Relaxed structures from a DFT study of trisilylamine adsorbed on Mo(110), with half a layer of O in threefold hollows (2×1)

They can include metastable forms and reference structures, such as a clean host or a free molecule. Learned potentials proposed many of the starting structures, and made any amorphous part.

A slab (H9Mo64NO8Si3), relaxed in vdW-DF2 with the first 32 atoms held:
85
Lattice="11.1831 0 0 -3.7277 10.5435 0 0 0 29.7772" pbc="T T F"
Mo 0.932 1.318 5.134
Mo 3.727 1.318 5.134
Mo 6.523 1.318 5.134
Mo 9.319 1.318 5.134
Mo 0 3.954 5.134
Mo 2.796 3.954 5.134
Mo 5.592 3.954 5.134
Mo 8.387 3.954 5.134
Mo -0.932 6.59 5.134
Mo 1.864 6.59 5.134
Mo 4.66 6.59 5.134
Mo 7.456 6.59 5.134
Mo -1.864 9.226 5.134
Mo 0.932 9.226 5.134
Mo 3.727 9.226 5.134
Mo 6.523 9.226 5.134
Mo 0 0 7.417
Mo 2.796 0 7.417
Mo 5.592 0 7.417
Mo 8.387 0 7.417
Mo -0.932 2.636 7.417
Mo 1.864 2.636 7.417
Mo 4.66 2.636 7.417
Mo 7.456 2.636 7.417
Mo -1.864 5.272 7.417
Mo 0.932 5.272 7.417
Mo 3.727 5.272 7.417
Mo 6.523 5.272 7.417
Mo -2.796 7.907 7.417
Mo 0 7.907 7.417
Mo 2.796 7.907 7.417
Mo 5.592 7.907 7.417
Mo 0.944 1.33 9.739
Mo 3.713 1.337 9.665
Mo 6.514 1.324 9.716
Mo 9.316 1.328 9.7
Mo -0.003 3.956 9.749
Mo 2.78 3.982 9.677
Mo 5.58 3.963 9.722
Mo 8.379 3.978 9.679
Mo -0.943 6.597 9.731
Mo 1.851 6.607 9.682
Mo 4.649 6.599 9.73
Mo 7.438 6.606 9.666
Mo -1.883 9.247 9.74
Mo 0.915 9.242 9.675
Mo 6.509 9.243 9.697
Mo 3.725 9.242 9.751
Mo 5.418 0.133 11.941
Mo 4.547 2.723 11.929
Mo 3.583 5.38 11.946
Mo 9.176 5.436 11.947
Mo 2.647 7.98 11.937
Mo 1.886 2.596 11.978
Mo 7.43 2.612 11.955
Mo 10.145 2.681 11.974
Mo 0.957 5.214 12.015
Mo 6.517 5.264 11.977
Mo -0.014 7.847 11.993
Mo 5.568 7.881 11.981
Mo 8.28 7.964 11.956
Mo -0.92 10.525 11.982
Mo 4.607 10.54 11.987
Mo 10.976 0.126 12.114
H 8.862 3.609 13.041
O 0.463 3.551 13.143
O 6.009 3.59 13.12
O 5.072 6.175 13.144
O -1.426 8.814 13.135
H 7.021 8.821 13.089
H 1.45 8.93 13.07
O 1.495 0.951 13.201
O -0.487 6.162 13.17
O 6.985 0.973 13.421
O 4.211 8.73 13.408
Si 10.261 0.538 14.721
Si 7.29 1.057 15.109
Si 4.507 8.839 15.1
H 10.365 1.942 15.189
N 4.907 10.519 15.337
H 7.526 10.246 15.443
H 7.634 2.443 15.453
H 5.633 7.963 15.451
H 6.076 0.565 15.787
H 3.25 8.48 15.779
